Relaxed structures from a DFT study of TaCl5 adsorbed on Si0.5Ge0.5(100)-(2×1), with one H on each dimer atom

They can include metastable forms and reference structures, such as a clean host or a free molecule. Learned potentials proposed many of the starting structures, and made any amorphous part.

A slab (Cl5Ge28H24Si28Ta), relaxed in r2SCAN+rVV10 with the first 32 atoms held:
86
Lattice="11.0667 0 0 0 11.0667 0 0 0 32" pbc="T T F"
H 3.598 0.842 5.015
H 9.121 0.841 5.006
H 4.704 1.916 5.021
H 10.257 1.954 5.036
H 0.807 3.582 5.037
H 6.372 3.599 5.017
H 1.93 4.685 5.029
H 7.483 4.721 5.046
H 9.133 6.326 5.044
H 3.584 6.371 5
H 4.724 7.489 5.036
H 10.237 7.505 5.044
H 0.831 9.102 5.049
H 6.342 9.119 5.042
H 1.928 10.234 5.017
H 7.467 10.225 5.018
Ge 2.767 0 5.959
Ge 8.3 0 5.959
Si 0 2.767 5.959
Ge 5.533 2.767 5.959
Ge 2.767 5.533 5.959
Si 8.3 5.533 5.959
Si 0 8.3 5.959
Si 5.533 8.3 5.959
Si 1.383 1.383 7.343
Ge 6.917 1.383 7.343
Si 4.15 4.15 7.343
Ge 9.683 4.15 7.343
Si 1.383 6.917 7.343
Si 6.917 6.917 7.343
Ge 4.15 9.683 7.343
Ge 9.683 9.683 7.343
Si 2.726 2.806 8.671
Si 0.05 5.511 8.702
Ge 5.533 5.534 8.723
Ge 2.752 8.279 8.745
Si 8.258 8.304 8.684
Si 5.551 11.047 8.714
Ge 11.065 0.044 8.761
Ge 8.333 2.74 8.789
Ge 4.113 1.38 9.982
Ge 9.669 6.908 9.98
Si 1.371 4.124 10.13
Si 6.933 4.163 10.063
Si 1.393 9.702 10.061
Si 9.716 1.396 10.232
Ge 4.162 6.919 10.225
Ge 6.909 9.665 10.166
Si 8.28 5.558 11.349
Ge 5.526 2.773 11.364
Ge 11.048 8.328 11.369
Si 2.764 11.06 11.361
Si 0.051 2.753 11.576
Ge 2.724 5.489 11.614
Si 5.539 8.312 11.638
Ge 8.352 11.043 11.638
Si 1.46 1.283 12.841
Ge 9.673 4.262 12.822
Si 6.994 6.853 12.844
Si 4.081 9.776 12.833
Ge 6.804 1.389 12.92
Ge 1.282 6.982 12.925
Si 9.785 9.604 12.935
Ge 4.21 4.068 12.951
Ge 7.74 3.357 13.984
Si 4.978 0.445 14.136
Si 6.038 5.104 14.103
Ge 8.797 7.781 14.143
Ge 2.274 8.864 14.117
Si 0.522 10.579 14.089
Ge 3.255 2.176 14.171
Si 10.527 6.056 14.154
H 5.335 0.003 15.511
H 8.235 3.043 15.452
H 5.761 5.457 15.523
H 10.878 5.643 15.54
H 0.212 10.963 15.492
H 2.832 2.528 15.602
H 8.363 8.141 15.569
H 2.681 8.518 15.557
Cl 8.381 0.35 16.279
Cl 10.68 2.613 16.585
Ta 8.482 2.432 17.33
Cl 6.156 2.486 17.268
Cl 8.46 4.734 17.623
Cl 8.832 1.76 19.458

A slab (Cl5Ge28H24Si28Ta), relaxed in r2SCAN+rVV10 with the first 32 atoms held:
86
Lattice="11.0667 0 0 0 11.0667 0 0 0 32" pbc="T T F"
H 3.598 0.842 5.015
H 9.121 0.841 5.006
H 4.704 1.916 5.021
H 10.257 1.954 5.036
H 0.807 3.582 5.037
H 6.372 3.599 5.017
H 1.93 4.685 5.029
H 7.483 4.721 5.046
H 9.133 6.326 5.044
H 3.584 6.371 5
H 4.724 7.489 5.036
H 10.237 7.505 5.044
H 0.831 9.102 5.049
H 6.342 9.119 5.042
H 1.928 10.234 5.017
H 7.467 10.225 5.018
Ge 2.767 0 5.959
Ge 8.3 0 5.959
Si 0 2.767 5.959
Ge 5.533 2.767 5.959
Ge 2.767 5.533 5.959
Si 8.3 5.533 5.959
Si 0 8.3 5.959
Si 5.533 8.3 5.959
Si 1.383 1.383 7.343
Ge 6.917 1.383 7.343
Si 4.15 4.15 7.343
Ge 9.683 4.15 7.343
Si 1.383 6.917 7.343
Si 6.917 6.917 7.343
Ge 4.15 9.683 7.343
Ge 9.683 9.683 7.343
Si 2.724 2.807 8.67
Si 0.051 5.513 8.703
Ge 5.533 5.533 8.721
Ge 2.753 8.278 8.744
Si 8.259 8.302 8.685
Si 5.55 11.045 8.714
Ge 11.063 0.045 8.762
Ge 8.331 2.741 8.789
Ge 4.122 1.392 9.979
Ge 9.659 6.896 9.984
Si 1.37 4.126 10.131
Si 6.931 4.165 10.063
Si 1.395 9.701 10.06
Si 9.714 1.397 10.232
Ge 4.163 6.919 10.224
Ge 6.91 9.663 10.165
Si 2.769 0.003 11.348
Ge 5.531 2.779 11.369
Si 8.275 5.546 11.362
Ge 11.043 8.323 11.363
Si 0.037 2.77 11.576
Ge 2.741 5.477 11.615
Si 5.552 8.296 11.639
Ge 8.334 11.056 11.636
Si 1.462 1.303 12.82
Ge 9.632 4.239 12.845
Si 4.12 9.799 12.812
Ge 6.823 1.434 12.929
Si 6.992 6.834 12.865
Ge 1.261 6.939 12.915
Si 9.765 9.602 12.917
Ge 4.231 4.073 12.967
Ge 2.223 8.908 13.952
Si 4.995 0.467 14.13
Si 6.078 5.062 14.129
Ge 8.796 7.781 14.146
Si 0.481 10.621 14.062
Ge 3.254 2.18 14.165
Ge 7.786 3.312 14.151
Si 10.507 6.037 14.158
H 2.7 8.588 15.424
H 5.361 0.046 15.511
H 5.764 5.442 15.532
H 10.849 5.606 15.539
H 0.206 10.976 15.483
H 2.82 2.517 15.596
H 8.203 2.964 15.589
H 8.375 8.159 15.571
Cl 2.837 5.902 16.264
Cl 5.154 8.149 16.559
Ta 2.955 7.988 17.307
Cl 0.63 8.056 17.259
Cl 2.95 10.291 17.586
Cl 3.308 7.319 19.435

A slab (Cl5Ge28H24Si28Ta), relaxed in r2SCAN+rVV10 with the first 32 atoms held:
86
Lattice="11.0667 0 0 0 11.0667 0 0 0 32" pbc="T T F"
H 3.598 0.842 5.015
H 9.121 0.841 5.006
H 4.704 1.916 5.021
H 10.257 1.954 5.036
H 0.807 3.582 5.037
H 6.372 3.599 5.017
H 1.93 4.685 5.029
H 7.483 4.721 5.046
H 9.133 6.326 5.044
H 3.584 6.371 5
H 4.724 7.489 5.036
H 10.237 7.505 5.044
H 0.831 9.102 5.049
H 6.342 9.119 5.042
H 1.928 10.234 5.017
H 7.467 10.225 5.018
Ge 2.767 0 5.959
Ge 8.3 0 5.959
Si 0 2.767 5.959
Ge 5.533 2.767 5.959
Ge 2.767 5.533 5.959
Si 8.3 5.533 5.959
Si 0 8.3 5.959
Si 5.533 8.3 5.959
Si 1.383 1.383 7.343
Ge 6.917 1.383 7.343
Si 4.15 4.15 7.343
Ge 9.683 4.15 7.343
Si 1.383 6.917 7.343
Si 6.917 6.917 7.343
Ge 4.15 9.683 7.343
Ge 9.683 9.683 7.343
Si 2.725 2.807 8.677
Si 0.05 5.514 8.704
Ge 5.533 5.533 8.721
Ge 2.754 8.277 8.736
Si 8.26 8.302 8.691
Si 5.551 11.046 8.716
Ge 11.063 0.047 8.76
Ge 8.331 2.741 8.783
Ge 4.119 1.384 9.988
Ge 9.667 6.899 9.991
Si 1.391 9.693 10.049
Si 1.367 4.129 10.137
Si 6.939 4.166 10.057
Si 9.711 1.401 10.224
Ge 4.16 6.921 10.217
Ge 6.907 9.667 10.173
Si 2.77 11.042 11.346
Ge 5.545 2.775 11.364
Si 8.285 5.539 11.361
Ge 11.057 8.321 11.368
Si 0.021 2.774 11.576
Ge 2.717 5.508 11.616
Si 5.537 8.299 11.637
Ge 8.346 11.062 11.636
Si 1.421 1.265 12.79
Si 6.992 6.837 12.838
Si 4.078 9.76 12.837
Ge 6.845 1.445 12.94
Ge 4.251 4.124 12.933
Ge 9.631 4.242 12.871
Ge 1.281 6.99 12.948
Si 9.786 9.611 12.91
Ge 3.302 2.147 13.973
Si 5.022 0.427 14.103
Si 6.083 5.089 14.136
Ge 8.791 7.793 14.114
Ge 2.268 8.876 14.143
Si 0.509 10.585 14.089
Ge 7.781 3.326 14.186
Si 10.512 6.063 14.151
H 2.775 2.46 15.429
H 5.304 0.069 15.52
H 5.731 5.529 15.513
H 8.356 8.169 15.538
H 0.157 11.012 15.472
H 8.186 2.976 15.624
H 10.819 5.693 15.558
H 2.675 8.541 15.584
Cl 2.674 5.177 16.229
Cl 0.354 2.943 16.585
Cl 4.888 3.031 17.22
Ta 2.563 3.107 17.304
Cl 2.564 0.809 17.626
Cl 2.244 3.807 19.427

A slab (Cl5Ge28H24Si28Ta), relaxed in r2SCAN+rVV10 with the first 32 atoms held:
86
Lattice="11.0667 0 0 0 11.0667 0 0 0 32" pbc="T T F"
H 3.598 0.842 5.015
H 9.121 0.841 5.006
H 4.704 1.916 5.021
H 10.257 1.954 5.036
H 0.807 3.582 5.037
H 6.372 3.599 5.017
H 1.93 4.685 5.029
H 7.483 4.721 5.046
H 9.133 6.326 5.044
H 3.584 6.371 5
H 4.724 7.489 5.036
H 10.237 7.505 5.044
H 0.831 9.102 5.049
H 6.342 9.119 5.042
H 1.928 10.234 5.017
H 7.467 10.225 5.018
Ge 2.767 0 5.959
Ge 8.3 0 5.959
Si 0 2.767 5.959
Ge 5.533 2.767 5.959
Ge 2.767 5.533 5.959
Si 8.3 5.533 5.959
Si 0 8.3 5.959
Si 5.533 8.3 5.959
Si 1.383 1.383 7.343
Ge 6.917 1.383 7.343
Si 4.15 4.15 7.343
Ge 9.683 4.15 7.343
Si 1.383 6.917 7.343
Si 6.917 6.917 7.343
Ge 4.15 9.683 7.343
Ge 9.683 9.683 7.343
Si 2.726 2.806 8.677
Si 0.051 5.513 8.705
Ge 5.533 5.535 8.72
Ge 2.752 8.279 8.738
Si 8.258 8.303 8.691
Si 5.55 11.047 8.715
Ge 11.063 0.045 8.761
Ge 8.333 2.739 8.782
Ge 4.12 1.383 9.989
Ge 9.665 6.901 9.991
Si 1.368 4.129 10.137
Si 6.93 4.155 10.053
Si 1.4 9.705 10.055
Si 9.712 1.399 10.226
Ge 4.159 6.923 10.217
Ge 6.906 9.668 10.173
Si 8.28 5.529 11.349
Ge 5.54 2.772 11.369
Ge 11.061 8.326 11.365
Si 2.773 11.053 11.36
Ge 8.329 0.007 11.639
Si 0.035 2.759 11.576
Ge 2.735 5.495 11.614
Si 5.524 8.316 11.639
Si 1.459 1.286 12.815
Si 6.953 6.814 12.818
Ge 4.23 4.08 12.942
Ge 9.627 4.221 12.851
Ge 1.303 6.994 12.933
Si 9.803 9.652 12.904
Si 4.08 9.78 12.857
Ge 6.823 1.442 12.954
Ge 8.842 7.74 13.958
Si 4.981 0.471 14.128
Ge 3.248 2.191 14.137
Si 6.062 5.069 14.132
Si 10.555 6.017 14.127
Ge 2.269 8.88 14.149
Si 0.525 10.605 14.096
Ge 7.778 3.323 14.182
H 8.319 8.102 15.402
H 5.301 0.088 15.528
H 5.703 5.492 15.514
H 10.83 5.672 15.548
H 0.181 11.049 15.474
H 2.814 2.539 15.568
H 8.196 2.989 15.62
H 2.664 8.53 15.59
Cl 8.209 10.746 16.311
Cl 5.909 8.477 16.618
Cl 10.448 8.588 17.22
Ta 8.123 8.641 17.315
Cl 8.151 6.331 17.539
Cl 7.813 9.257 19.465
